Relaxed surfaces of InRuO4 (P2/c)

Miller indices refer to the conventional cell with roughly a = 4.7 Å, b = 5.7 Å, c = 5.1 Å, beta = 91.0°. A slab's termination, or an adsorbate's site, needn't be the most stable one. Unless it was free, the lattice is the bulk crystal's, which may come from another functional.

A (11-1) slab (8 In, 32 O and 8 Ru atoms), relaxed in r2SCAN:
48
Lattice="6.8249 0 0 -3.0438 6.7572 0 0 0 25.7823" pbc="T T F"
O -0.547 4.951 7.306
O 2.17 4.809 7.405
O 4.517 2.824 7.561
O 2.594 0.677 8.118
O 0.397 2.344 8.119
In 2.49 2.842 8.133
Ru 0.917 5.946 8.113
Ru -1.007 3.611 8.537
In 0.618 0.215 8.65
O 5.335 0.241 8.964
O 4.477 4.94 9.322
O 0.421 4.82 9.517
O 2.599 3.015 10.25
O 5.351 2.909 10.355
O 0.771 0.905 10.685
In 5.506 0.925 11.11
Ru 4.009 4.202 11.069
O 3.429 0.492 11.288
O 2.67 5.504 11.422
In 0.607 5.07 11.647
Ru 2.112 1.787 11.682
O -1.483 5.092 12.058
O 0.715 3.065 12.367
O 3.485 2.977 12.526
O 5.646 1.13 13.255
O 1.591 1.042 13.415
O 0.746 5.773 13.724
Ru 0.194 2.321 14.099
In -1.344 5.795 14.135
O 3.417 5.361 14.36
O -1.123 3.616 14.494
In 3.626 3.183 14.672
Ru 2.078 6.663 14.712
O 1.536 3.203 15.096
O 3.78 1.199 15.426
O -0.292 1.093 15.531
O -1.158 6.045 16.265
O 1.61 5.925 16.459
O 3.796 3.867 16.818
In 1.688 3.893 17.132
Ru 3.313 0.497 17.245
In -0.183 1.266 17.649
O 1.909 1.764 17.662
O -0.288 3.431 17.664
Ru -1.655 4.919 17.668
O 4.614 1.283 18.221
O 3.917 6.056 18.376
O -0.19 5.914 18.476

A (21-1) slab (12 In, 48 O and 12 Ru atoms), relaxed in r2SCAN:
72
Lattice="7.7432 0 0 0.9222 8.8699 0 0 0 26.5601" pbc="T T F"
O 4.207 7.323 6.416
O 5.88 0.373 6.778
O 1.813 0.821 7.098
Ru 3.02 7.945 7.451
O 1.735 6.732 7.61
Ru 6.144 0.212 8.407
O 6.661 2.276 8.387
In 0.993 2.008 8.605
O 6.72 7.202 8.705
O 1.461 3.979 9.02
O 4.123 3.388 9.072
In 8.239 5.812 9.107
O 3.94 7.997 9.057
O 0.109 0.095 9.287
O 6.401 4.712 9.621
In 5.027 6.241 9.586
O 5.217 0.966 9.928
Ru 5.77 2.932 9.958
O 2.199 1.727 10.417
Ru 2.841 3.661 10.4
O 3.17 5.643 10.424
In 3.589 0.231 11.054
O 7.251 2.546 11.132
O 8.333 6.568 11.082
In 0.405 0.64 11.4
O 5.535 7.243 11.367
O 4.522 3.302 11.456
O 2.769 8.037 11.774
O 1.839 4.287 12.004
Ru 2.297 6.218 12.096
Ru 7 6.853 12.493
O 7.404 8.819 12.467
O 6.513 5.053 12.726
O 3.881 0.932 13.052
In 7.9 3.472 13.057
O 1.156 1.603 13.248
O 3.702 5.876 13.301
In 4.701 4.007 13.492
O 0.977 6.547 13.496
O 6.088 2.427 13.822
Ru 5.602 0.626 14.055
O 6.12 7.53 14.081
Ru 2.561 1.262 14.452
O 3.019 3.192 14.545
O 3.011 8.312 14.774
O 8.079 4.177 15.093
In 4.454 6.839 15.148
O 7.066 0.236 15.182
O 5.35 4.933 15.417
O 4.269 0.911 15.466
In 1.27 7.248 15.494
O 1.688 1.837 16.125
Ru 2.017 3.818 16.148
O 2.66 5.752 16.132
Ru 6.831 4.548 16.591
O 7.384 6.513 16.62
O 6.201 2.767 16.928
In 7.574 1.238 16.962
O 4.749 7.385 17.261
In 4.363 1.668 17.441
O 3.397 3.5 17.529
O 0.736 4.091 17.476
O 1.84 8.351 17.491
O 5.881 0.278 17.844
In 3.866 5.471 17.944
Ru 6.458 7.267 18.142
O 5.941 5.203 18.162
O 3.123 0.747 18.939
Ru 2.761 8.405 19.097
O 3.045 6.659 19.451
O 6.722 7.106 19.771
O 0.652 0.157 20.131

A (110) slab (6 In, 24 O and 6 Ru atoms), relaxed in r2SCAN:
36
Lattice="5.1971 0 0 0.2317 7.4075 0 0 0 26.2441" pbc="T T F"
O 3.55 6.368 7.197
O 0.353 0.186 8.381
Ru 4.123 6.698 8.737
O 3.001 1.115 8.944
O 4.931 4.787 8.866
In 4.117 2.835 9.13
O 0.802 2.484 9.834
O 2.57 6.274 9.865
Ru 1.323 0.62 9.976
In 1.356 4.573 10.19
O 5.134 7.186 10.643
O 3.132 3.581 10.84
O 2.025 0.895 11.75
O 0.327 4.676 11.989
In 4.021 7.403 12.479
O 4.631 2.045 12.62
Ru 3.888 3.769 12.577
O 2.949 5.543 12.717
O 2.25 3.35 13.526
O 0.569 6.848 13.624
Ru 1.311 5.124 13.667
In 1.178 1.49 13.765
O 4.872 4.217 14.255
O 2.943 0.591 14.493
O 2.067 5.312 15.404
O 0.065 1.707 15.601
In 3.844 4.32 16.053
Ru 3.645 0.866 16.268
O 2.629 2.619 16.379
O 4.398 6.409 16.41
In 1.083 6.058 17.114
O 1.967 0.371 17.3
O 0.268 4.106 17.378
Ru 1.076 2.195 17.507
O 4.614 1.3 17.863
O 1.649 2.525 19.047

A (111) slab (8 In, 32 O and 8 Ru atoms), relaxed in r2SCAN:
48
Lattice="7.1691 0 0 3.2336 6.6685 0 0 0 26.2689" pbc="T T F"
O 9.838 5.991 7.232
O 2.459 2.227 7.944
O 4.804 3.868 7.862
O 4.191 0.119 8.499
Ru 4.223 2.23 8.454
O 6.176 1.672 8.564
In 5.781 5.534 8.771
Ru 9.396 6.383 8.808
In 7.906 2.779 9.054
O 4.169 6.592 9.412
O 9.088 4.599 9.524
O 6.477 4.13 10.145
O 3.998 2.469 10.263
O 6.229 0.261 10.938
O 1.248 2.136 10.964
Ru 0.929 0.326 11.398
In 2.589 3.81 11.407
O 6.146 6.558 11.421
O 4.277 5.028 11.768
In 4.561 1.179 11.904
Ru 6.196 4.608 11.954
O 8.099 4.704 12.394
O 5.943 2.82 12.484
O 3.205 2.534 13.022
O 0.732 0.678 13.244
O 5.163 0.392 13.783
O 6.241 5.177 13.873
Ru 8.144 5.272 14.313
In 6.546 2.033 14.363
O 2.894 4.853 14.498
O 8.194 3.322 14.845
Ru 3.008 2.886 14.868
In 4.582 6.071 14.86
O 2.689 1.076 15.303
O 4.877 2.951 15.329
O 7.109 0.743 16.004
O 7.862 5.751 16.122
O 5.253 5.282 16.744
O 3.002 3.29 16.853
In 3.2 0.434 17.213
Ru 4.944 3.497 17.458
In 8.558 4.347 17.496
O 4.931 1.538 17.703
Ru 6.883 0.982 17.812
O 6.914 3.094 17.767
O 1.479 0.986 18.322
O 9.538 6.012 18.404
O 4.5 3.884 19.034

A (110) slab (6 In, 24 O and 6 Ru atoms), relaxed in r2SCAN:
36
Lattice="5.1971 0 0 0.2317 7.4075 0 0 0 24.472" pbc="T T F"
O 0.957 5.156 6.58
O 2.47 2.602 7.009
Ru 1.328 3.929 7.651
In 1.723 0.841 7.785
O 0.13 2.554 7.978
O 3.364 6.661 8.076
O 0.356 0.184 9.245
O 2.35 4.072 9.185
In 4.071 2.957 9.698
Ru 4.113 6.732 9.747
O 2.885 1.159 9.832
O 4.954 5.001 9.76
O 2.507 6.364 10.832
O 0.587 2.442 10.862
Ru 1.272 0.686 10.987
In 1.425 4.521 11.091
O 5.071 7.199 11.536
O 3.226 3.537 11.735
O 1.974 0.93 12.702
O 0.361 4.674 12.901
In 4.006 7.354 13.345
Ru 3.928 3.78 13.449
O 4.613 2.024 13.574
O 2.924 5.51 13.605
O 2.316 3.307 14.605
In 1.128 1.51 14.738
Ru 1.318 5.142 14.689
O 0.478 6.872 14.675
O 4.844 4.283 15.191
O 2.849 0.394 15.253
O 2.068 5.213 16.36
O 5.068 1.911 16.458
In 3.477 3.625 16.651
Ru 3.871 0.536 16.786
O 2.732 1.865 17.43
O 4.474 6.717 17.857

A (22-1) slab (12 In, 48 O and 12 Ru atoms), relaxed in r2SCAN:
72
Lattice="7.4111 0 0 2.6406 10.8733 0 0 0 26.0703" pbc="T T F"
O 6.116 2.535 7.124
O 0.25 0.201 7.671
O 4.702 0.521 8.258
O 9.192 8.659 8.332
Ru 6.599 1.572 8.41
In 2.691 1.109 8.669
O 4.991 9.912 8.669
O 6.402 7.455 8.844
In 7.165 9.375 8.838
O 1.012 2.343 8.902
Ru 3.146 9.609 8.943
O 7.484 4.967 9.242
O 7.171 0.04 9.987
O 6.198 2.619 10.02
O 4.804 5.444 10.042
Ru 6.551 6.266 10.226
O 3.612 8.19 10.269
Ru 7.963 3.544 10.422
O 2.375 4.263 10.442
In 2.811 6.307 10.403
O 3.45 1.591 10.625
In 4.397 3.486 10.733
O 8.294 7.172 10.755
O 7.285 9.876 10.905
O 7.056 4.811 11.606
O 6.072 7.509 11.725
O 4.655 10.45 11.85
O 0.829 2.274 11.854
Ru 3.734 0.316 12.034
In 7.344 0.336 12.096
Ru 7.794 8.386 12.189
In 4.211 8.404 12.341
O 9.497 9.164 12.449
O 5.454 1.235 12.539
O 3.339 6.45 12.484
O 4.52 3.881 12.77
O 6.847 9.729 13.298
O 3.272 1.502 13.53
O 1.87 4.446 13.619
O 8.028 7.16 13.585
In 7.156 5.206 13.727
Ru 3.573 5.224 13.88
In 1.382 2.4 13.973
Ru 4.993 2.42 14.034
O 0.486 0.462 14.215
O 6.712 3.16 14.219
O 5.296 6.101 14.343
O 4.311 8.799 14.463
O 4.082 3.734 15.164
O 3.073 6.438 15.314
In 6.97 10.123 15.336
O 5.277 1.145 15.443
O 8.992 9.347 15.627
Ru 3.404 10.066 15.647
In 8.556 7.303 15.665
O 7.755 5.42 15.8
Ru 4.817 7.344 15.843
O 2.529 0.117 16.049
O 6.563 8.166 16.027
O 1.556 2.697 16.082
O 3.884 8.642 16.827
Ru 8.221 4.001 17.125
O 0.304 0.393 17.167
In 4.202 4.235 17.23
O 4.965 6.155 17.225
In 6.035 1.628 17.398
O 6.376 3.698 17.4
Ru 2.127 1.164 17.658
O 2.175 4.951 17.735
O 4.024 2.215 17.811
O 1.066 2.537 18.399
O 2.61 0.202 18.945

A (12-1) slab (10 In, 40 O and 10 Ru atoms), relaxed in r2SCAN:
60
Lattice="6.8249 0 0 0.7373 9.1542 0 0 0 26.0773" pbc="T T F"
O 5.049 7.479 7.248
O 1.068 7.138 7.479
O 2.041 0.605 7.585
O 6.06 0.617 7.722
In 3.058 7.73 7.89
Ru 6.472 7.993 8.306
Ru 0.778 1.262 8.75
O 6.296 2.607 9.271
In 4.309 1.914 9.519
O 1.495 4.687 9.452
O 5.094 8.931 9.529
O 1.187 8.758 9.592
O 3.301 6.799 9.742
O 4.166 4.111 9.759
O 6.077 6.668 9.783
O 2.209 1.865 9.906
In 6.267 4.596 9.979
Ru 2.802 5.13 10.628
Ru 4.712 7.619 10.935
O 4.512 1.878 11.678
In 1.309 8.252 11.709
O 3.374 8.721 11.703
O 1.444 6.122 11.77
O 4.245 5.965 11.855
O 6.366 4.021 12.001
O 0.348 1.266 12.098
In 2.429 1.731 12.138
O 2.322 3.865 12.062
O 6.061 8.132 12.142
Ru 5.857 2.36 12.908
Ru 0.968 4.841 13.165
In 4.395 5.47 13.935
O 1.501 8.223 13.932
O 4.503 3.336 14.011
O 6.477 5.935 13.975
O 0.459 3.18 14.072
O 2.579 1.236 14.218
O 5.381 1.079 14.304
O 2.312 5.323 14.395
O 4.188 7.634 14.37
In 6.253 8.103 14.364
Ru 2.85 8.736 15.138
Ru 4.022 2.071 15.445
In 0.558 2.605 16.094
O 4.616 5.336 16.168
O 3.523 0.402 16.331
O 0.748 0.533 16.29
O 2.659 3.089 16.315
O 2.468 7.424 16.544
O 6.375 7.597 16.481
O 5.33 2.513 16.621
In 2.515 5.287 16.554
O 0.529 4.593 16.803
Ru 6.047 5.938 17.323
Ru 1.09 8.362 17.767
In 4.505 8.625 18.183
O 0.766 6.584 18.351
O 4.784 6.595 18.488
O 5.757 0.063 18.595
O 2.513 8.876 18.825

A (121) slab (10 In, 40 O and 10 Ru atoms), relaxed in r2SCAN:
60
Lattice="7.1691 0 0 -0.7019 8.8901 0 0 0 27.1472" pbc="T T F"
O 6.856 0.305 7.165
O 4.392 0.839 8.548
Ru 6.316 0.29 8.752
O 2.514 2.826 8.904
O 4.962 7.475 9.104
In 2.347 8.326 9.071
O 6.306 2.208 9.216
O 4.772 4.468 9.244
Ru 4.287 2.732 9.34
O 1.063 0.03 9.483
O 2.241 6.33 9.47
In 0.769 3.096 10.119
In 5.649 5.955 10.44
O 6.289 0.116 11.064
O 4.081 2.273 11.114
O 1.992 4.436 11.245
Ru 2.169 6.296 11.322
O 0.24 6.801 11.301
O 2.278 8.366 11.316
O 6.434 4.111 11.502
Ru 0.226 8.822 11.469
O 1.306 1.771 11.626
O 4.075 6.312 11.744
In 4.597 0.51 12.296
In 2.668 3.074 12.722
O 5.954 1.951 13.305
O 2.276 6.28 13.328
Ru 6.226 3.822 13.359
O 0.016 8.643 13.365
O 4.301 4.208 13.455
O 6.105 5.794 13.689
O 3.222 1.36 13.778
O 0.962 3.722 13.816
Ru 4.181 6.18 13.785
O 4.453 8.051 13.839
In 0.569 6.928 14.422
In 6.511 0.603 14.848
O 6.331 3.688 15.4
O 1.932 8.231 15.517
O 3.973 5.89 15.642
Ru 3.012 1.18 15.675
O 0.959 1.636 15.827
O 2.997 3.201 15.843
Ru 1.068 3.706 15.822
O 1.245 5.566 15.899
O 6.325 7.731 16.029
O 4.819 0.995 16.082
In 4.757 4.048 16.703
In 2.468 6.906 17.024
O 2.875 1.08 17.661
O 0.995 3.671 17.674
Ru 6.119 7.271 17.804
O 5.639 5.534 17.897
O 4.099 7.793 17.93
O 5.44 2.527 18.042
In 0.891 1.676 18.073
O 0.723 7.18 18.239
Ru 4.79 0.822 18.393
O 6.714 0.275 18.594
O 4.246 0.807 19.979

A (113) slab (14 In, 56 O and 14 Ru atoms, net moment 1.5 μB), relaxed in r2SCAN:
84
Lattice="7.4111 0 0 -1.6479 12.2462 0 0 0 27.7303" pbc="T T F"
O 0.108 0.862 7.602
O 1.956 8.894 8.414
O 3.479 1.96 8.67
Ru 6.188 1.133 8.78
In 1.858 0.654 8.866
O 5.873 2.975 9.001
O 3.948 4.82 9.308
O 3.579 12.043 9.336
O 4.345 8.077 9.723
O -0.996 11.113 9.74
Ru 3.879 3.254 9.962
Ru 2.416 8.584 9.999
O 0.15 1.359 10.126
O 0.155 5.604 10.138
In 0.051 3.569 10.248
In 5.971 9.218 10.204
O 0.382 8.287 10.591
O 2.59 0.168 10.754
O 2.093 3.19 10.757
O 2.452 6.886 10.767
O 4.733 2.023 11.348
O 2.512 9.949 11.282
In 4.426 6.518 11.404
In 2.898 12.126 11.445
Ru -0.836 12.096 11.476
Ru 0.65 6.631 11.572
O 4.403 4.392 11.707
O 5.061 8.732 12.066
O 4.805 11.522 12.212
O -0.459 3.443 12.262
O 6.341 6.474 12.331
O -0.387 10.506 12.514
O 1.543 5.347 12.8
O 1.02 1.107 12.864
In 1.669 3.181 12.873
Ru 5.208 3.171 12.927
O 1.274 7.754 13.165
In 1.478 9.859 13.257
Ru 5.275 9.977 13.385
O 2.041 11.99 13.413
O 3.859 6.679 13.552
O 3.475 2.596 13.795
O 3.515 9.746 14.012
O 5.659 1.577 14.066
O 5.373 4.447 14.333
Ru 2.166 6.487 14.309
In 5.894 6.574 14.405
O 6.117 8.684 14.595
In 0.152 0.946 14.775
Ru 3.937 0.958 14.819
O 0.659 3.079 14.778
O 5.814 11.071 15.012
O 0.393 6.025 15.245
O 1.025 9.942 15.426
O 2.199 0.703 15.538
O 2.582 4.929 15.475
O 2.509 7.739 15.721
In 3.102 9.892 16.039
O 3.149 12.008 16.054
In 4.425 4.247 16.241
Ru 0.8 4.325 16.155
Ru -0.72 9.79 16.218
O 4.991 6.406 16.407
O 4.327 2.105 16.514
O 6.457 4.009 16.841
O 7.117 0.958 16.942
O 4.867 9.32 16.994
O 1.566 2.903 17.284
O -0.358 8.183 17.34
In 1.507 7.232 17.463
In 1.801 0.667 17.596
O -0.273 10.896 17.614
Ru 5.445 1.095 17.683
O 1.045 5.319 17.91
Ru 5.109 7.53 17.853
O 3.748 4.299 18.354
O 3.36 7.635 18.416
O 3.255 12.029 18.602
O 5.83 2.37 18.899
Ru 2.253 3.464 18.91
In 6.584 4.447 18.886
O 5.792 6.351 19.105
O 2.68 1.694 19.186
O 0.866 3.788 20.001

A (101) slab (8 In, 32 O and 8 Ru atoms), relaxed in r2SCAN:
48
Lattice="5.7399 0 0 0 7.1691 0 0 0 29.0281" pbc="T T F"
O 1.547 2.495 7.048
O 0.826 4.953 8.202
Ru 0.981 3.119 8.481
O 3.626 0.538 8.8
In 1.827 6.634 8.829
O 0.572 1.05 8.875
O 5.115 2.958 9.677
O 2.245 3.283 9.88
Ru 4.832 0.968 10.12
In 3.936 4.556 10.432
O 5.213 6.22 10.485
O 2.263 5.951 10.76
O 3.562 1.238 11.547
O 0.548 0.927 11.63
In 1.845 2.585 11.893
Ru 0.855 6.198 12.005
O 0.516 4.253 12.223
O 3.535 3.933 12.375
O 5.095 6.12 13.313
O 2.095 6.421 13.396
In 3.817 0.646 13.579
Ru 4.848 4.21 13.7
O 2.127 2.011 13.944
O 5.129 2.299 14.012
O 0.609 4.17 15.016
O 3.611 4.458 15.084
Ru 0.889 2.26 15.329
In 1.92 5.824 15.449
O 3.642 0.049 15.633
O 0.642 0.349 15.716
O 2.202 2.537 16.654
O 5.221 2.217 16.805
Ru 4.882 0.272 17.023
In 3.892 3.884 17.135
O 5.19 5.542 17.398
O 2.176 5.232 17.481
O 3.474 0.519 18.268
O 0.524 0.249 18.543
In 1.801 1.913 18.596
Ru 0.905 5.502 18.908
O 3.491 3.187 19.149
O 0.622 3.511 19.352
O 5.165 5.419 20.153
O 2.111 5.931 20.229
In 3.91 7.004 20.199
Ru 4.756 3.35 20.547
O 4.911 1.516 20.826
O 4.192 3.974 21.981

A (130) slab (12 In, 48 O and 12 Ru atoms), relaxed in r2SCAN:
72
Lattice="5.1971 0 0 0.6951 15.1744 0 0 0 25.1869" pbc="T T F"
O 5.466 12.568 7.31
O 3.437 4.763 7.486
O 0.928 0.137 7.586
In 2.239 6.321 8.118
O 3.212 10.26 8.052
Ru 1.351 13.681 8.127
O 1.109 8.162 8.201
O 5.01 2.666 8.251
O 3.615 7.789 8.738
Ru 4.205 4.089 9.027
O 0.629 5.24 9.025
In 4.495 11.581 9.006
O 2.742 12.864 9.02
In 1.413 1.599 9.107
Ru 2.248 9.197 9.094
O 3.178 0.403 9.273
O 2.526 3.241 9.732
O 1.038 10.634 9.673
O 5.556 13.41 9.837
O 3.154 5.557 10.099
In 4.255 7.295 10.732
O 0.387 0.793 10.753
O 5.106 3.644 10.81
Ru 1.534 4.686 10.769
O 2.477 8.616 10.801
Ru 4.57 14.958 10.818
O 3.711 11.158 11.005
In 1.89 12.245 10.974
O 0.809 6.32 11.448
O 2.955 14.039 11.559
O 2.96 1.164 11.86
O 5.081 8.93 11.919
O 2.245 4.053 12.382
Ru 1.296 0.32 12.496
In 4.05 2.901 12.477
O 5.571 14.42 12.543
O 0.78 11.594 12.634
In 1.606 7.939 12.7
Ru 4.361 10.52 12.682
O 3.411 6.787 12.795
O 0.576 1.91 13.258
O 2.696 9.675 13.317
O 3.396 11.975 13.618
O 4.848 4.52 13.729
In 4.461 13.769 14.203
O 2.641 14.857 14.172
O 3.18 2.223 14.376
In 1.402 3.545 14.444
Ru 4.123 6.153 14.408
O 0.551 7.196 14.367
O 5.269 10.047 14.424
Ru 1.782 11.056 14.359
O 2.502 5.283 15.077
O 0.796 12.604 15.34
O 3.13 7.599 15.445
O 4.618 0.206 15.505
O 2.479 10.437 15.905
Ru 3.409 1.643 16.083
Ru 1.452 6.751 16.149
In 4.243 9.241 16.07
O 5.028 5.599 16.152
O 3.61 13.15 16.157
In 1.857 14.433 16.171
O 2.042 3.05 16.439
O 0.646 8.173 16.926
O 4.548 2.678 16.976
Ru 5.001 12.333 17.05
O 2.444 0.581 17.124
In 3.418 4.519 17.059
O 4.729 10.703 17.592
O 2.22 6.076 17.691
O 0.886 13.446 17.867

A (221) slab (14 In, 56 O and 14 Ru atoms), relaxed in r2SCAN:
84
Lattice="7.4111 0 0 -3.2905 11.1358 0 0 0 28.4919" pbc="T T F"
O 6.284 1.033 7.208
O 1.029 1.935 8.715
O 2.431 4.171 8.721
Ru 6.633 0.989 8.906
O 3.526 7.009 9.011
O 4.247 10.48 9.026
O 6.194 3.032 9.128
Ru 0.669 3.879 9.24
O -0.111 5.532 9.2
O 4.784 0.316 9.341
In 2.81 1.103 9.259
In 4.385 3.994 9.525
O -2.043 8.253 10.489
O -0.81 10.656 10.509
O 3.5 2.476 10.68
In -0.328 7.062 10.718
Ru 3.554 7.32 10.66
O 4.643 5.556 10.776
Ru -2.621 10.114 10.852
O 7.183 0.704 10.969
O 3.013 9.123 11.029
O 0.835 3.682 11.063
O 1.746 6.604 11.077
In 1.235 10.268 11.112
O 0.325 8.692 12.206
O 5.471 3.341 12.33
In -0.092 2.25 12.402
O -0.667 5.854 12.387
O 4.683 0.662 12.498
Ru 3.735 2.367 12.572
In 1.395 5.222 12.625
O 4.097 6.957 12.623
Ru 4.993 5.232 12.715
O 2.018 1.63 12.842
O -2.357 10.021 12.763
O 3.253 4.233 12.855
O 0.55 3.726 13.909
O 2.337 9.573 13.941
O 1.539 6.84 14.037
O 6.876 0.982 14.064
Ru 0.592 8.569 14.068
In 4.239 8.572 14.067
In 1.524 0.28 14.423
Ru 5.171 0.284 14.423
O -1.113 7.871 14.427
O 4.223 2.013 14.454
O 0.135 10.416 14.55
O 5.213 5.127 14.581
O 2.509 4.62 15.634
O 3.745 7.222 15.649
O -2.581 9.967 15.727
Ru 0.769 3.621 15.776
O 1.664 1.895 15.868
In 4.367 3.632 15.865
Ru 2.027 6.485 15.919
O 1.081 8.191 15.992
O 6.429 2.999 16.105
In -1.557 6.603 16.089
O 0.291 5.513 16.159
O 5.437 0.16 16.285
O 4.014 2.247 17.412
O 4.927 5.17 17.426
In 1.238 9.72 17.38
O -1.419 8.149 17.522
O -0.539 10.865 17.464
Ru -2.316 9.874 17.638
O 1.121 3.299 17.713
Ru 2.209 1.534 17.83
In 6.091 1.788 17.77
O 2.263 6.376 17.811
O 0.395 0.6 17.999
O 3.283 9.332 17.981
In 1.379 4.858 18.967
Ru 5.095 4.972 19.25
In 2.954 7.75 19.231
O 0.98 8.535 19.151
O 5.873 3.318 19.288
O -0.431 5.819 19.363
O 2.222 1.842 19.48
O -1.774 9.507 19.465
Ru -0.87 7.862 19.585
O 3.333 4.679 19.77
O 4.735 6.916 19.775
O -0.522 7.818 21.283

A (102) slab (10 In, 40 O and 10 Ru atoms), relaxed in r2SCAN:
60
Lattice="5.7399 0 0 0 10.9425 0 0 0 27.986" pbc="T T F"
O 4.984 0.915 6.963
Ru 4.946 0.646 8.597
O 5.373 9.794 9.149
O 0.226 3.929 9.158
O 3.324 4.275 9.402
O 5.003 6.428 9.54
O 2.346 9.346 9.5
O 0.821 0.914 9.608
O 3.631 1.349 9.664
In 1.862 2.859 9.696
In 4.145 8.236 9.774
Ru 4.795 4.748 10.374
Ru 1.091 10.118 10.601
O 0.566 8.383 11.424
O 5.115 3.027 11.552
O 2.162 2.68 11.732
O 0.601 5.096 11.779
O 3.57 5.511 11.807
In 1.872 6.763 11.836
O 3.531 8.242 11.758
O 5.205 10.557 11.835
In 3.908 1.344 11.866
O 2.217 10.817 11.912
Ru 0.821 3.447 12.821
Ru 4.89 8.926 12.874
O 0.562 1.717 13.769
O 5.12 7.219 13.841
O 3.621 1.427 13.949
In 3.863 5.466 13.898
O 2.104 6.891 13.925
O 2.127 4.147 14.036
In 1.886 0.107 14.087
O 0.628 9.298 14.144
O 3.645 9.626 14.059
O 5.186 3.856 14.216
Ru 0.858 7.591 15.11
Ru 4.928 2.127 15.164
In 1.841 4.229 16.119
O 3.532 5.699 16.072
O 0.544 5.96 16.15
In 3.877 9.753 16.149
O 2.178 0.063 16.177
O 5.147 0.478 16.206
O 2.218 8.274 16.226
O 3.586 2.894 16.253
O 0.633 2.547 16.433
O 5.182 8.133 16.561
Ru 4.658 6.398 17.383
Ru 0.953 0.826 17.61
In 1.603 8.28 18.211
In 3.887 2.715 18.288
O 2.117 4.225 18.32
O 4.928 4.66 18.376
O 0.745 10.088 18.444
O 3.403 7.17 18.484
O 2.425 1.299 18.583
O 5.523 1.646 18.827
O 0.376 6.721 18.835
Ru 0.801 4.926 19.388
O 0.762 4.656 21.021

A (013) slab (14 In, 56 O and 14 Ru atoms, net moment 2 μB), relaxed in r2SCAN:
84
Lattice="4.688 0 0 -0.2568 17.9851 0 0 0 25.782" pbc="T T F"
O 4.084 15.66 6.451
O 4.289 5.404 6.789
In 2.681 9.689 7.178
O 2.124 4.408 7.275
O 0.742 10.244 7.733
Ru 0.884 5.634 7.82
O 3.388 11.569 8.025
Ru 0.003 15.955 7.968
O 1.523 7.216 8.193
O 0.853 17.588 8.319
O 3.804 1.522 8.532
O 1.359 14.882 8.722
In 2.497 3.11 8.873
In 2.349 13.004 8.925
O 3.471 9.027 9.026
O 3.488 16.76 9.199
O 0.897 4.621 9.374
Ru -0.096 10.491 9.364
Ru 0.06 0.472 9.696
O 3.508 6.061 9.793
O 0.782 12.197 9.938
O 1.316 1.83 10.073
In 2.305 7.677 10.264
O 3.468 14.068 10.288
O 1.089 9.521 10.468
In 2.176 15.822 10.589
O 3.476 3.536 10.691
O 3.429 11.351 10.851
Ru 4.511 5.065 11.02
O 0.728 17.262 11.104
O 3.661 0.633 11.349
Ru 4.497 12.951 11.446
O 0.851 6.745 11.545
O 1.039 14.34 11.776
In 2.269 2.19 11.943
O 3.344 8.492 11.946
O 1.087 4.043 12.111
In 2.147 10.287 12.178
O 3.211 16.05 12.411
O 3.533 5.789 12.549
Ru 4.354 17.515 12.736
O 0.713 11.788 12.771
Ru 4.49 7.462 13.052
O 3.433 13.197 13.061
O 0.911 1.185 13.234
O 0.949 8.923 13.397
O 3.366 2.979 13.558
In 2.015 14.728 13.666
In 2.114 4.796 13.786
O 0.809 16.523 13.888
O 3.116 10.647 14.066
O 3.521 0.27 14.197
O 0.76 6.351 14.424
Ru 4.347 12.043 14.395
Ru 4.538 1.959 14.679
O 3.434 7.698 14.692
O 0.725 13.641 14.965
O 0.956 3.436 15.055
In 1.981 9.145 15.223
O 3.07 15.489 15.366
O 0.692 10.913 15.54
In 1.818 17.386 15.573
O 3.099 5.137 15.672
O 3.383 12.797 15.903
O 0.703 0.952 16.093
Ru 4.356 6.481 16.079
O 3.397 2.337 16.182
Ru 4.261 14.519 16.461
O 0.67 8.181 16.596
O 0.7 15.979 16.785
In 1.941 3.841 16.883
In 1.813 11.976 16.904
O 2.799 10.073 17.092
O 0.613 5.402 17.232
O 3.305 7.34 17.46
O 2.702 17.819 17.518
Ru 3.798 1.386 17.786
Ru 4.147 8.976 17.827
O 0.798 13.441 17.788
O 3.443 14.766 18.099
O 2.662 2.637 18.475
In 1.503 15.341 18.631
O 0.416 1.262 18.832
O 0.065 9.252 19.347

A (112) slab (10 In, 40 O and 10 Ru atoms), relaxed in r2SCAN:
60
Lattice="7.4111 0 0 1.3176 9.0888 0 0 0 25.5107" pbc="T T F"
O 4.816 0.065 6.868
O 3.314 5.27 7.81
O 0.313 1.924 8.137
O 3.592 8.04 8.149
Ru 5.569 8.59 8.336
O 5.601 6.723 8.464
In 1.91 9.08 8.57
O 7.093 4.23 8.943
Ru 3.728 6.273 9.17
O 7.456 8.432 9.295
O 2.288 3.294 9.405
In 7.399 6.195 9.381
O 3.694 0.873 9.509
Ru 0.588 2.861 9.733
O 1.968 6.353 9.996
In 4.301 2.839 10.078
O 4.537 4.885 10.26
O 1.018 0.817 10.541
O 6.254 2.073 10.483
O 4.295 7.261 10.989
In 2.862 0.256 11.41
Ru 6.67 0.387 11.418
O 6.79 6.164 11.389
O 0.757 3.764 11.494
O 3.408 2.32 11.917
O 4.959 0.005 12.04
Ru 5.042 5.79 12.002
In 1.406 5.779 12.119
O 1.459 7.934 12.419
O 3.297 5.097 12.731
O 5.426 3.991 12.765
O 7.264 1.153 13.078
In 7.316 3.307 13.378
Ru 3.681 3.297 13.495
O 3.764 9.082 13.457
O 5.315 6.767 13.579
O 7.965 5.322 14.002
O 1.934 2.923 14.107
Ru 2.054 8.7 14.079
In 5.862 8.831 14.087
O 4.429 1.827 14.508
O 2.47 7.014 15.013
O 7.705 8.27 14.956
O 4.186 4.202 15.237
In 4.423 6.248 15.419
O 6.755 2.734 15.501
Ru 8.136 6.226 15.764
O 5.029 8.214 15.987
In 1.324 2.892 16.116
O 6.435 5.794 16.092
O 1.268 0.655 16.201
Ru 4.996 2.814 16.327
O 1.631 4.857 16.553
In 6.814 0.007 16.927
O 3.122 2.365 17.033
Ru 3.154 0.497 17.161
O 5.131 1.047 17.348
O 8.411 7.163 17.36
O 5.409 3.817 17.687
O 3.906 9.021 18.628
